Relaxed point defects in TeS2 (R-3m)

Each is one defect in a periodic cell, named by the atoms that it adds and removes. Nearby atoms may have rearranged, and its site needn't be the most stable one. Unless it was free, the lattice is the bulk crystal's, which may come from another functional.

P in place of one S atom (PS31Te16, charge -1), loosely relaxed in r2SCAN+rVV10:
48
Lattice="7.5889 -4.3814 -6.0011 0 8.7629 -6.0011 7.5889 4.3814 6.0011" pbc="T T T"
S 5.803 1.183 -7.569
S 9.372 1.181 -7.575
P 7.593 4.361 -7.581
S 11.216 4.411 -7.555
S 3.959 4.401 -7.545
S 5.795 7.54 -7.548
S 9.38 7.542 -7.544
Te 7.59 2.181 -6.175
Te 5.717 5.442 -6.093
Te 9.467 5.44 -6.102
Te 9.507 -1.093 -5.961
Te 1.866 5.479 -5.95
Te 13.313 5.487 -5.958
Te 5.682 -1.079 -5.927
Te 3.887 2.279 -5.873
Te 11.303 2.282 -5.87
Te 7.583 8.564 -5.949
Te 3.816 8.813 -5.882
Te 11.372 8.809 -5.876
S 7.582 -0.269 -4.432
S 3.975 0.052 -4.426
S 11.224 0.062 -4.436
S 5.592 3.275 -4.438
S 9.587 3.268 -4.442
S 2.03 3.37 -4.429
S 13.151 3.368 -4.428
S 3.54 6.727 -4.405
S 7.583 6.676 -4.406
S 11.647 6.733 -4.401
S 5.611 9.764 -4.421
S 9.573 9.75 -4.431
S 11.215 2.248 -1.553
S 7.591 2.291 -1.55
S 7.591 8.651 -1.557
S 3.93 2.247 -1.55
S 5.812 5.407 -1.538
S 9.366 5.405 -1.541
Te 5.739 3.29 -0.056
Te 9.448 3.277 -0.085
Te 7.587 6.492 -0.067
S 2.067 1.208 1.515
S 13.114 1.209 1.528
S 7.566 4.413 1.531
S 7.589 10.769 1.516
S 7.605 6.423 4.346
S 5.82 3.289 4.371
S 9.368 3.293 4.378
Te 7.591 4.372 5.669

P in place of one S atom (PS31Te16, charge +1), loosely relaxed in r2SCAN+rVV10:
48
Lattice="7.5889 -4.3814 -6.0011 0 8.7629 -6.0011 7.5889 4.3814 6.0011" pbc="T T T"
Te 7.468 4.392 -11.775
S 5.759 5.315 -10.309
S 9.288 5.156 -10.135
S 7.697 2.284 -10.003
S 3.686 4.549 -7.469
S 7.526 -2.282 -7.271
Te 7.54 2.061 -6.531
Te 13.171 5.477 -6.052
Te 5.71 -1.135 -5.988
Te 2.006 5.537 -6.016
Te 3.736 2.355 -5.89
Te 5.915 5.425 -5.933
Te 9.351 5.435 -5.806
Te 9.428 -0.969 -5.526
S 9.357 3.328 -4.613
S 2.001 3.342 -4.486
S 5.62 3.298 -4.528
S 12.974 3.276 -4.539
S 11.147 6.449 -4.486
S 3.603 0.184 -4.369
S 11.342 0.247 -4.387
S 7.603 6.403 -4.351
S 7.715 -0.007 -4.296
S 3.461 6.615 -4.183
P 1.844 7.612 -3.214
S 5.717 5.645 -1.653
S 2.082 -1.06 -1.58
S 5.766 -0.96 -1.573
S 3.84 2.09 -1.553
S 13.281 5.136 -1.648
S 9.284 5.616 -1.587
S 7.434 8.814 -1.6
S 13.082 -1.089 -1.507
S 9.436 -0.799 -1.514
S 7.484 2.153 -1.469
S 11.558 2.154 -1.459
S 1.649 5.094 -1.532
S 3.894 8.913 -1.509
Te 3.885 0.031 -0.297
Te 7.527 6.617 -0.259
Te 3.805 6.62 -0.058
Te 11.335 0.055 -0.026
Te 7.651 0.178 -0.006
Te 5.682 3.23 0.044
Te 9.453 3.478 0.214
S 7.6 4.419 1.546
S 9.459 1.341 1.606
S 5.662 1.351 1.553

P in place of one S atom (PS31Te16, charge +3), loosely relaxed in r2SCAN+rVV10:
48
Lattice="7.5889 -4.3814 -6.0011 0 8.7629 -6.0011 7.5889 4.3814 6.0011" pbc="T T T"
S 9.328 5.31 -10.071
S 7.688 2.376 -9.932
S 7.536 -2.304 -7.358
S 1.918 7.666 -7.45
Te 7.534 2.136 -6.155
Te 11.42 2.246 -5.983
Te 9.404 5.521 -5.988
Te 9.483 -0.999 -5.903
Te 5.918 5.341 -5.887
Te 1.96 5.503 -5.938
Te 15.055 8.761 -5.877
S 5.862 3.227 -4.562
S 9.492 3.328 -4.585
S 11.101 6.527 -4.551
S 11.35 0.232 -4.459
S 7.641 0.368 -4.518
S 13.047 3.244 -4.493
S 2.125 3.286 -4.417
S 7.659 6.391 -4.449
S 13.082 9.631 -4.389
S 3.467 6.738 -4.114
P 1.818 7.75 -3.186
S 9.156 -0.981 -1.599
S 13.344 5.185 -1.604
S 5.863 5.627 -1.604
S 9.357 5.632 -1.554
S 5.573 -0.927 -1.488
S 3.66 2.124 -1.468
S 7.432 2.108 -1.508
S 11.554 2.209 -1.508
S 1.823 5.085 -1.55
S 7.51 8.809 -1.498
S 3.995 8.989 -1.499
S 5.83 12.028 -1.474
S 11.167 8.903 -1.446
Te 7.515 0.042 -0.147
Te 7.51 6.576 -0.135
Te 3.779 0.081 -0.033
Te 11.341 0.102 0.025
Te 13.204 3.321 -0.046
Te 11.178 6.651 -0.016
Te 5.676 9.861 -0.035
Te 5.7 3.219 0.085
Te 9.462 3.326 0.134
S 9.6 1.228 1.539
S 7.617 4.281 1.544
S 11.184 4.472 1.534
S 5.541 1.344 1.598

P in place of one S atom (PS31Te16, atomic moments summing to 0.7 μB), loosely relaxed in r2SCAN+rVV10:
48
Lattice="7.5889 -4.3814 -6.0011 0 8.7629 -6.0011 7.5889 4.3814 6.0011" pbc="T T T"
Te 7.49 4.423 -11.739
S 5.812 5.381 -10.285
S 9.34 5.201 -10.062
S 7.757 2.325 -10.035
S 9.319 0.832 -7.51
S 11.307 4.414 -7.506
S 13.104 7.735 -7.399
S 7.516 -2.255 -7.3
Te 7.594 2.121 -6.443
Te 9.261 5.371 -6.063
Te 5.808 5.491 -6.065
Te 11.39 2.3 -6.012
Te 3.753 2.323 -5.862
Te 11.393 8.778 -5.943
Te 13.112 5.547 -5.743
Te 9.463 -0.959 -5.517
S 5.589 3.286 -4.557
S 9.326 3.365 -4.632
S 2.002 3.348 -4.515
S 7.543 6.41 -4.482
S 12.977 3.328 -4.44
S 11.445 6.517 -4.358
S 7.763 0.008 -4.279
S 11.384 0.137 -4.33
S 3.535 6.651 -4.22
P 1.953 7.605 -3.268
S 5.684 5.727 -1.661
S 7.631 8.75 -1.65
S 5.669 -1.021 -1.621
S 3.798 2.065 -1.592
S 13.329 5.171 -1.635
S 9.234 5.498 -1.588
S 9.507 -0.819 -1.471
S 7.502 2.131 -1.456
S 11.231 8.868 -1.541
S 11.551 2.166 -1.424
Te 3.839 0.009 -0.343
Te 7.511 6.652 -0.319
Te 9.509 9.844 -0.13
Te 13.311 3.274 -0.034
Te 7.692 0.142 0.06
Te 5.667 3.202 0.05
Te 9.394 3.476 0.19
S 5.625 1.324 1.543
S 7.53 4.384 1.539
S 9.341 1.265 1.642
S 11.147 4.563 1.628
S 9.589 3.311 4.358

P in place of one S atom (PS31Te16, charge +2, atomic moments summing to 0.6 μB), loosely relaxed in r2SCAN+rVV10:
48
Lattice="7.5889 -4.3814 -6.0011 0 8.7629 -6.0011 7.5889 4.3814 6.0011" pbc="T T T"
S 9.286 5.266 -10.061
S 7.676 2.334 -10.035
S 7.513 -2.263 -7.333
Te 7.55 2.175 -6.39
Te 11.384 2.253 -5.971
Te 1.977 5.499 -5.983
Te 5.906 5.361 -5.878
Te 9.417 5.523 -5.932
Te 15.056 8.762 -5.883
Te 9.358 -0.936 -5.667
S 5.776 3.233 -4.566
S 9.444 3.322 -4.616
S 13.032 3.246 -4.505
S 11.121 6.517 -4.525
S 7.633 0.076 -4.376
S 11.299 0.25 -4.405
S 2.105 3.326 -4.442
S 7.647 6.384 -4.407
S 13.146 9.659 -4.381
S 3.458 6.703 -4.149
P 1.807 7.687 -3.228
S 13.339 5.21 -1.628
S 5.83 5.612 -1.616
S 1.952 -1.06 -1.513
S 5.641 -0.946 -1.49
S 9.226 -0.939 -1.539
S 3.775 2.118 -1.508
S 7.449 2.12 -1.491
S 11.54 2.197 -1.499
S 1.726 5.14 -1.499
S 9.351 5.584 -1.54
S 7.51 8.81 -1.541
S 11.227 8.899 -1.454
S 3.969 8.964 -1.521
S 5.792 12.03 -1.488
Te 7.521 6.525 -0.159
Te 3.788 0.089 -0.133
Te 7.551 0.074 -0.098
Te 5.681 9.841 -0.085
Te 11.335 0.132 0.034
Te 5.647 3.197 0.033
Te 13.252 3.314 -0.025
Te 11.275 6.676 0.052
Te 9.48 3.392 0.16
S 7.633 4.342 1.536
S 9.621 1.247 1.577
S 5.55 1.344 1.571
S 11.21 4.519 1.583

Cl in place of one S atom (ClS31Te16, charge +1), loosely relaxed in r2SCAN+rVV10:
48
Lattice="7.5889 -4.3814 -6.0011 0 8.7629 -6.0011 7.5889 4.3814 6.0011" pbc="T T T"
Cl 7.573 4.39 -7.812
S 9.337 1.017 -7.61
S 11.181 4.304 -7.613
S 9.744 7.602 -7.573
S 5.69 1.2 -7.546
Te 7.543 2.051 -6.102
Te 9.647 5.466 -6.104
Te 7.559 -4.33 -5.965
Te 11.289 2.217 -6.038
Te 3.895 2.215 -5.9
Te 13.352 5.444 -5.888
Te 5.634 5.643 -5.89
Te 5.617 -1.073 -5.796
Te 7.52 8.814 -5.835
S 7.5 0.145 -4.473
S 9.635 3.182 -4.511
S 13.207 3.328 -4.535
S 11.331 6.389 -4.517
S 9.328 9.817 -4.474
S 9.483 -3.2 -4.429
S 5.712 -3.052 -4.363
S 3.944 0.058 -4.378
S 1.935 3.274 -4.42
S 5.626 3.295 -4.428
S 3.92 6.512 -4.421
S 14.884 6.465 -4.381
S 7.445 6.712 -4.399
S 5.787 9.889 -4.448
S 3.638 2.106 -1.559
S 7.74 2.227 -1.585
S 5.846 5.433 -1.617
S 9.448 5.392 -1.591
S 5.491 -1.098 -1.522
S 13.304 -0.914 -1.529
S 0.095 2.072 -1.487
S 11.309 2.078 -1.547
S 7.727 8.719 -1.544
S 11.228 8.806 -1.474
Te 3.71 -0.03 -0.06
Te 11.394 -0.001 -0.106
Te 1.9 3.149 -0.051
Te 9.395 3.197 -0.142
Te 7.639 6.472 -0.138
Te 5.691 3.414 0.01
Te 9.478 9.661 0.028
S 3.947 4.388 1.511
S 7.487 4.358 1.479
S 9.425 3.309 4.518

Cl in place of one S atom (ClS31Te16, charge -1), loosely relaxed in r2SCAN+rVV10:
48
Lattice="7.5889 -4.3814 -6.0011 0 8.7629 -6.0011 7.5889 4.3814 6.0011" pbc="T T T"
Cl 7.283 3.858 -8.253
S 11.049 4.486 -7.303
S 9.59 7.527 -7.278
Te 7.525 2.071 -6.346
Te 5.743 5.577 -5.993
Te 7.64 -4.201 -5.856
Te 11.223 2.345 -5.905
Te 13.267 5.472 -5.927
Te 11.482 8.655 -5.899
Te 5.623 -1.047 -5.756
Te 9.227 5.543 -5.805
Te 7.495 8.931 -5.768
S 2.084 3.342 -4.619
S 5.745 3.353 -4.64
S 3.812 6.387 -4.64
S 7.485 0.201 -4.523
S 13.197 3.387 -4.519
S 9.437 -3.186 -4.404
S 3.893 -0.029 -4.376
S 11.418 -0.015 -4.423
S 9.505 3.015 -4.416
S 5.852 -3.055 -4.266
S 7.225 6.702 -4.296
S 11.96 6.667 -4.325
S 9.263 9.918 -4.32
S 13.378 5.339 -1.653
S 7.665 8.51 -1.731
S 11.51 8.584 -1.682
S 5.535 -0.954 -1.578
S 3.662 2.155 -1.575
S 1.909 5.344 -1.645
S 5.834 5.435 -1.592
S 9.458 5.384 -1.634
S 13.165 -0.867 -1.471
S 0.049 2.068 -1.45
S 11.213 2.131 -1.425
S 7.686 2.183 -1.437
Te 7.587 6.518 -0.293
Te 3.722 0.008 -0.209
Te 11.443 6.682 -0.175
Te 9.464 9.718 -0.134
Te 9.485 3.185 0.028
Te 1.931 3.261 -0.038
Te 5.737 3.441 0.191
S 7.804 10.606 1.436
S 5.695 1.182 1.619
S 7.4 4.404 1.614
S 9.446 3.437 4.434

Cl in place of one S atom (ClS31Te16, atomic moments summing to 0.7 μB), loosely relaxed in r2SCAN+rVV10:
48
Lattice="7.5889 -4.3814 -6.0011 0 8.7629 -6.0011 7.5889 4.3814 6.0011" pbc="T T T"
Cl 7.288 4.167 -7.995
S 11.176 4.392 -7.507
S 9.62 7.511 -7.507
Te 7.57 2.029 -6.13
Te 9.449 5.525 -6.114
Te 7.65 -4.308 -5.975
Te 5.568 5.555 -6.026
Te 11.504 8.728 -5.953
Te 3.889 2.235 -5.946
Te 11.255 2.324 -5.942
Te 7.561 8.76 -5.85
Te 5.566 -1.066 -5.834
Te 13.299 5.484 -5.843
S 7.532 0.163 -4.469
S 2.011 3.319 -4.456
S 5.625 3.299 -4.494
S 13.149 3.395 -4.466
S 3.902 6.503 -4.485
S 9.496 -3.21 -4.424
S 5.584 -3.113 -4.358
S 3.921 0.084 -4.389
S 9.569 3.128 -4.44
S 11.714 6.676 -4.369
S 7.471 6.755 -4.418
S 9.318 9.816 -4.437
S 5.468 -1.105 -1.575
S 3.616 2.103 -1.576
S 7.755 2.26 -1.589
S 1.802 5.392 -1.592
S 9.413 5.411 -1.586
S 5.86 5.484 -1.611
S 7.756 8.615 -1.597
S 13.29 -0.925 -1.484
S 0.056 2.052 -1.465
S 11.328 2.21 -1.503
S 13.318 5.454 -1.545
S 11.391 8.76 -1.538
Te 7.616 6.497 -0.211
Te 3.756 0.012 -0.079
Te 9.414 3.178 -0.113
Te 1.934 3.207 -0.014
Te 5.723 3.404 0.027
Te 9.457 9.681 0.015
S 5.728 1.11 1.521
S 7.425 4.314 1.506
S 3.915 4.35 1.523
S 7.571 10.689 1.563
S 9.346 3.356 4.496

Cl in place of one S atom (ClS31Te16, charge +1), loosely relaxed in HSE06:
48
Lattice="7.5889 -4.3814 -6.0011 0 8.7629 -6.0011 7.5889 4.3814 6.0011" pbc="T T T"
Cl 7.612 4.508 -7.763
S 9.26 1.173 -7.656
S 11.158 4.347 -7.595
S 5.699 1.313 -7.514
S 9.809 7.579 -7.502
S 5.323 7.659 -7.495
Te 7.599 2.081 -6.202
Te 11.281 2.216 -6.106
Te 9.695 5.471 -6.068
Te 7.528 -4.322 -5.96
Te 5.554 5.627 -5.857
Te 3.965 2.26 -5.831
Te 13.338 5.374 -5.846
Te 7.507 8.785 -5.828
Te 5.653 -1.009 -5.724
S 7.517 0.179 -4.55
S 9.704 3.129 -4.562
S 11.418 6.32 -4.518
S 9.287 9.76 -4.513
S 5.662 -2.954 -4.352
S 9.462 -3.014 -4.413
S 3.979 0.12 -4.367
S 1.948 3.296 -4.402
S 5.58 3.362 -4.404
S 14.902 6.343 -4.391
S 3.869 6.495 -4.412
S 7.391 6.769 -4.414
S 5.96 5.438 -1.656
S 3.597 1.995 -1.564
S 7.773 2.234 -1.583
S 9.476 5.339 -1.561
S 13.344 -0.839 -1.464
S 11.281 2.019 -1.511
S 7.792 8.582 -1.535
S 0.058 2.029 -1.413
S 11.256 8.796 -1.414
Te 7.664 6.424 -0.242
Te 3.663 -0.041 -0.089
Te 11.397 0.045 -0.092
Te 1.933 3.066 -0.053
Te 9.393 3.185 -0.149
Te 5.741 3.375 -0.028
Te 9.465 9.566 0.089
S 7.463 4.253 1.423
S 3.973 4.399 1.398
S 5.582 7.646 1.366
S 5.786 1.153 1.471
S 9.33 3.366 4.596

Cl in place of one S atom (ClS31Te16, charge -1), loosely relaxed in HSE06:
48
Lattice="7.5889 -4.3814 -6.0011 0 8.7629 -6.0011 7.5889 4.3814 6.0011" pbc="T T T"
Cl 7.439 3.854 -8.468
S 7.663 -2.37 -7.282
S 11.029 4.45 -7.311
S 9.662 7.557 -7.133
Te 7.627 2.023 -6.61
Te 11.213 2.473 -5.936
Te 5.699 5.524 -5.927
Te 5.661 -0.982 -5.763
Te 11.454 8.635 -5.832
Te 9.167 5.526 -5.725
Te 7.594 -4.081 -5.607
S 5.617 3.349 -4.736
S 3.766 6.352 -4.741
S 7.433 0.316 -4.647
S 13.121 3.42 -4.625
S 9.451 3.025 -4.462
S 11.43 -0.064 -4.373
S 3.899 0.007 -4.427
S 12.03 6.644 -4.376
S 9.439 -2.974 -4.307
S 7.209 6.448 -4.282
S 5.738 9.986 -4.289
S 9.282 10.008 -4.261
S 5.903 -2.9 -4.196
S 13.438 5.304 -1.764
S 7.713 8.408 -1.815
S 11.498 8.52 -1.794
S 1.862 5.369 -1.75
S 9.341 5.271 -1.643
S 1.857 -0.869 -1.465
S 5.542 -0.804 -1.47
S 3.622 2.17 -1.466
S 5.787 5.364 -1.535
S 11.176 2.104 -1.355
S 13.243 -0.743 -1.316
S 7.692 2.082 -1.315
Te 7.6 6.395 -0.363
Te 11.489 6.698 -0.263
Te 9.434 9.622 -0.334
Te 3.701 -0.022 -0.188
Te 5.725 9.853 -0.001
Te 1.985 3.24 0.051
Te 9.547 3.172 0.083
Te 7.479 0.291 0.326
Te 5.689 3.462 0.314
S 9.714 7.7 1.188
S 7.761 10.398 1.301
S 7.383 4.451 1.636

Cl in place of one S atom (ClS31Te16, atomic moments summing to 0.7 μB), relaxed in HSE06:
48
Lattice="7.5889 -4.3814 -6.0011 0 8.7629 -6.0011 7.5889 4.3814 6.0011" pbc="T T T"
Te 7.588 4.406 -11.845
Cl 7.453 4.458 -7.91
S 9.317 1.243 -7.73
S 3.651 4.6 -7.314
S 5.423 7.661 -7.287
S 1.93 7.655 -7.128
Te 9.68 5.462 -6.28
Te 7.615 2.135 -6.204
Te 3.983 2.036 -5.965
Te 5.514 5.537 -5.863
Te 1.828 5.393 -5.808
Te 3.913 8.809 -5.758
Te 7.666 8.687 -5.655
S 7.655 0.217 -4.676
S 9.416 3.31 -4.736
S 11.184 0.244 -4.583
S 13.137 3.254 -4.628
S 11.3 6.234 -4.62
S 5.563 3.114 -4.481
S 9.511 9.765 -4.493
S 5.725 -2.913 -4.4
S 14.805 6.32 -4.356
S 7.706 6.671 -4.413
S 9.528 -2.816 -4.311
S 5.987 9.758 -4.303
S 4.082 6.438 -4.243
S 3.641 8.79 -1.776
S 9.88 -0.985 -1.57
S 11.693 1.874 -1.58
S 5.432 5.17 -1.613
S 9.334 5.377 -1.645
S 13.116 5.64 -1.648
S 7.406 2.378 -1.549
S 0.135 1.846 -1.423
S 3.835 1.881 -1.383
S 7.892 8.933 -1.446
S 5.961 12.127 -1.357
Te 9.303 3.337 -0.475
Te 3.648 6.529 -0.211
Te 13.233 3.154 -0.06
Te 11.36 0.023 -0.001
Te 1.91 3.222 0.029
Te 5.674 3.411 -0.009
Te 7.584 6.553 0.047
Te 5.746 9.812 0.018
S 11.532 4.31 1.339
S 7.374 4.571 1.465
S 9.182 7.463 1.579

One interstitial H atom (HS32Te16, charge +1), loosely relaxed in r2SCAN+rVV10:
49
Lattice="7.5889 -4.3814 -6.0011 0 8.7629 -6.0011 7.5889 4.3814 6.0011" pbc="T T T"
S 7.595 2.196 -10.385
H 7.586 5.679 -8.381
S 7.615 4.473 -7.76
S 7.587 -2.165 -7.498
Te 7.585 1.977 -5.994
Te 1.961 5.437 -5.972
Te 13.211 5.439 -5.969
Te 5.704 5.538 -5.993
Te 9.49 5.54 -6.022
Te 11.419 2.246 -5.869
Te 3.743 2.273 -5.905
Te 11.455 8.852 -5.861
S 5.637 3.293 -4.491
S 9.549 3.268 -4.485
S 7.558 6.475 -4.501
S 7.58 0.248 -4.412
S 2.071 3.321 -4.437
S 13.101 3.313 -4.433
S 3.911 6.591 -4.436
S 11.276 6.607 -4.432
S 2.046 9.74 -4.393
S 13.135 9.746 -4.376
S 5.812 -1.087 -1.597
S 9.373 -1.096 -1.592
S 7.582 2.073 -1.581
S 5.839 5.531 -1.588
S 9.351 5.55 -1.584
S 3.597 2.204 -1.538
S 11.572 2.211 -1.528
S 1.81 5.28 -1.537
S 13.358 5.284 -1.532
S 7.575 8.714 -1.539
S 11.265 8.823 -1.533
S 3.877 8.876 -1.528
S 5.811 12 -1.486
S 9.359 12.004 -1.493
Te 7.578 -0.025 -0.208
Te 7.585 6.54 -0.237
Te 1.896 3.253 -0.097
Te 13.256 3.26 -0.071
Te 3.727 0.09 0.123
Te 5.721 3.277 0.052
Te 9.474 3.274 0.076
Te 7.591 12.921 0.054
S 5.565 1.208 1.54
S 7.587 4.207 1.524
S 9.611 1.211 1.552
S 3.954 4.487 1.556
S 11.222 4.464 1.558

One interstitial H atom (HS32Te16, charge -1), loosely relaxed in r2SCAN+rVV10:
49
Lattice="7.5889 -4.3814 -6.0011 0 8.7629 -6.0011 7.5889 4.3814 6.0011" pbc="T T T"
S 7.522 4.303 -7.617
S 3.925 4.389 -7.611
S 5.805 7.471 -7.646
S 9.318 1.046 -7.503
S 5.793 1.18 -7.542
Te 5.694 5.418 -6.271
Te 7.542 2.059 -6.126
Te 9.553 5.489 -5.97
Te 7.596 8.671 -6.026
Te 3.847 2.305 -5.946
Te 1.743 5.647 -5.868
Te 11.394 2.251 -5.821
Te 3.84 8.747 -5.833
Te 14.978 8.785 -5.843
Te 5.648 -1.111 -5.741
S 11.374 6.593 -4.631
S 9.54 9.738 -4.598
S 3.762 0.017 -4.461
S 5.456 3.237 -4.456
S 13.218 3.403 -4.534
S 7.806 6.554 -4.52
S 5.886 9.542 -4.455
S 7.344 -0.004 -4.374
S 9.633 3.45 -4.413
S 0.057 6.336 -4.352
S 3.772 6.714 -4.442
S 5.461 -3.064 -4.313
S 11.461 0.268 -4.324
H 4.318 11.074 -2.784
S 9.565 -1.051 -1.652
S 11.152 2.228 -1.643
S 9.338 5.381 -1.616
S 3.964 8.681 -1.645
S 7.651 8.753 -1.609
S 7.44 2.244 -1.521
S 3.719 2.402 -1.479
S 5.689 5.321 -1.469
S 0.135 1.99 -1.321
S 9.238 12.116 -1.297
Te 5.644 9.833 -0.331
Te 11.266 0.054 -0.216
Te 9.451 3.332 -0.135
Te 7.687 6.575 -0.004
Te 2.002 3.189 0.073
Te 5.744 3.423 0.057
S 7.591 4.495 1.562
S 9.485 7.563 1.556
S 2.469 1.268 1.712
S 5.305 2.99 3.852

One interstitial H atom (HS32Te16, atomic moments summing to 0.7 μB), loosely relaxed in r2SCAN+rVV10:
49
Lattice="7.5889 -4.3814 -6.0011 0 8.7629 -6.0011 7.5889 4.3814 6.0011" pbc="T T T"
H 11.868 6.859 -8.516
S 5.825 1.144 -7.609
S 7.496 4.286 -7.604
S 3.93 4.372 -7.625
S 5.841 7.511 -7.597
S 9.393 1.071 -7.529
Te 7.508 2.102 -6.169
Te 5.696 5.396 -6.22
Te 7.58 -4.305 -6.027
Te 3.822 2.31 -5.997
Te 7.563 8.648 -6.013
Te 5.725 -1.136 -5.88
Te 11.357 2.245 -5.838
Te 9.571 5.508 -5.841
Te 3.829 8.757 -5.784
S 1.973 3.202 -4.481
S 5.512 3.215 -4.497
S 13.207 3.344 -4.474
S 7.722 6.585 -4.46
S 11.285 6.572 -4.472
S 3.72 6.687 -4.452
S 9.527 9.845 -4.514
S 5.642 -3.14 -4.44
S 7.43 -0.06 -4.442
S 11.252 0.178 -4.376
S 9.605 3.401 -4.392
S 0.098 6.476 -4.438
S 5.696 9.619 -4.422
S 2.284 9.99 -4.307
S 9.476 -1.031 -1.566
S 11.235 2.135 -1.609
S 7.391 2.203 -1.565
S 9.343 5.414 -1.591
S 3.907 8.716 -1.566
S 7.521 8.79 -1.575
S 0.125 2.05 -1.497
S 3.81 2.388 -1.51
S 5.722 5.342 -1.511
S 9.311 12.051 -1.484
Te 5.653 9.753 -0.178
Te 11.25 0.076 -0.124
Te 5.729 3.326 -0.105
Te 9.504 3.316 -0.036
Te 7.692 6.473 0.012
Te 9.341 10.024 0.038
Te 1.998 3.313 0.05
S 11.375 4.339 1.501
S 7.704 4.462 1.55
S 5.363 3.089 4.032

One interstitial Ag atom (AgS32Te16, charge +1), loosely relaxed in r2SCAN+rVV10:
49
Lattice="7.5889 -4.3814 -6.0011 0 8.7629 -6.0011 7.5889 4.3814 6.0011" pbc="T T T"
S 5.803 5.415 -10.478
S 7.727 4.502 -7.548
S 11.335 4.469 -7.5
S 9.557 7.579 -7.508
Te 9.398 -1.114 -6.079
Te 7.583 -4.308 -5.971
Te 9.443 5.424 -5.981
Te 1.918 5.502 -5.954
Te 5.745 5.45 -6.014
Te 7.639 2.195 -5.871
Te 11.403 8.598 -5.903
S 9.349 -3.202 -4.484
S 11.379 0.042 -4.5
S 7.649 0.109 -4.482
S 9.41 3.206 -4.467
S 5.835 3.317 -4.509
S 3.736 6.414 -4.517
S 0.181 6.594 -4.472
S 9.355 9.855 -4.482
S 7.404 6.646 -4.447
S 11.386 6.692 -4.373
S 9.616 5.451 -1.664
S 11.463 8.592 -1.662
S 2.001 -1.052 -1.621
S 5.578 -1.091 -1.627
S 3.797 2.083 -1.638
S 7.453 2.159 -1.623
S 11.499 2.189 -1.636
S 2.002 5.398 -1.611
S 5.582 5.404 -1.637
S 13.18 5.404 -1.636
S 7.339 8.776 -1.575
S 5.622 11.929 -1.515
Te 3.791 -0.05 -0.284
Te 11.394 6.566 -0.304
Te 5.78 3.223 -0.125
Te 9.536 3.316 -0.078
Te 13.137 3.254 -0.143
Te 3.797 6.326 -0.142
Te 7.587 0.056 0.039
Te 7.566 6.653 -0.007
Te 5.708 9.776 0.014
S 11.305 4.203 1.437
S 7.698 4.392 1.442
S 5.811 1.175 1.506
S 5.81 7.545 1.503
S 9.365 7.72 1.451
Ag 3.784 2.159 2.831
S 7.641 6.56 4.404

One interstitial Ag atom (AgS32Te16, charge +3), loosely relaxed in r2SCAN+rVV10:
49
Lattice="7.5889 -4.3814 -6.0011 0 8.7629 -6.0011 7.5889 4.3814 6.0011" pbc="T T T"
S 9.453 7.504 -7.657
S 7.765 4.279 -7.608
Te 9.516 5.401 -6.106
Te 5.71 -1.049 -5.985
Te 7.612 2.326 -6.049
Te 5.631 5.524 -5.973
Te 11.339 8.745 -6.017
Te 13.34 5.566 -5.934
S 7.561 6.674 -4.572
S 9.39 -3.183 -4.501
S 3.966 -0.053 -4.548
S 7.49 -0.142 -4.531
S 11.325 0.032 -4.498
S 9.458 3.251 -4.54
S 5.836 3.416 -4.53
S 4.007 6.524 -4.506
S 11.456 6.609 -4.478
S 15.037 6.599 -4.48
S 9.493 9.672 -4.526
S 1.975 5.468 -1.663
S 3.727 8.742 -1.677
S 1.983 -1.07 -1.582
S 5.583 -1.001 -1.612
S 3.792 2.105 -1.62
S 11.125 2.12 -1.601
S 7.594 2.362 -1.617
S 5.535 5.444 -1.647
S 9.616 5.367 -1.566
S 13.179 5.611 -1.59
S 11.229 8.702 -1.572
S 7.683 8.909 -1.561
Te 3.826 -0.038 -0.191
Te 9.52 3.275 -0.155
Te 3.727 6.466 -0.215
Te 1.845 3.199 -0.118
Te 5.734 3.355 -0.098
Te 11.408 6.509 -0.128
Te 9.438 9.729 -0.07
Te 7.596 0.005 -0.023
Te 7.505 6.621 0.122
S 13.212 1.132 1.433
S 5.897 1.223 1.515
S 7.422 4.555 1.514
S 5.711 7.669 1.507
S 9.272 7.671 1.522
Ag 3.845 2.168 2.882
S 5.774 3.234 4.363
S 7.722 6.467 4.353
Te 7.605 4.425 5.897

One interstitial Ag atom (AgS32Te16, charge -1), loosely relaxed in r2SCAN+rVV10:
49
Lattice="7.5889 -4.3814 -6.0011 0 8.7629 -6.0011 7.5889 4.3814 6.0011" pbc="T T T"
S 7.63 4.389 -7.554
S 9.476 7.55 -7.586
Te 7.633 2.177 -6.002
Te 5.692 5.46 -6.001
Te 9.451 5.487 -6.039
Te 11.39 8.753 -5.909
S 9.449 -3.212 -4.52
S 7.59 0.038 -4.504
S 11.376 0.049 -4.519
S 9.465 3.23 -4.489
S 1.885 3.371 -4.5
S 5.706 3.365 -4.512
S 0.041 6.588 -4.52
S 3.787 6.57 -4.513
S 7.554 6.592 -4.517
S 11.388 6.646 -4.466
S 9.509 9.824 -4.513
S 13.246 9.822 -4.502
S 1.935 -1.026 -1.585
S 5.666 -1.03 -1.597
S 3.79 2.171 -1.613
S 7.589 2.161 -1.59
S 11.389 2.213 -1.565
S 9.514 5.443 -1.593
S 13.242 5.434 -1.588
S 1.896 5.486 -1.586
S 5.708 5.487 -1.582
S 3.801 8.716 -1.564
S 11.396 8.681 -1.586
S 7.555 8.759 -1.56
S 5.718 11.936 -1.584
Te 3.8 -0.013 -0.152
Te 7.563 0.017 -0.076
Te 1.862 3.294 -0.09
Te 5.72 3.287 -0.082
Te 9.529 3.305 -0.057
Te 13.235 3.3 -0.067
Te 11.377 6.578 -0.115
Te 3.797 6.565 -0.027
Te 7.551 6.572 -0.013
Te 9.494 9.83 0.005
Te 5.726 9.856 -0.034
S 5.719 1.176 1.492
S 7.579 4.408 1.488
S 11.378 4.362 1.478
S 5.702 7.617 1.516
Ag 3.793 2.175 2.932
S 7.589 6.547 4.4
Te 7.606 4.402 5.926
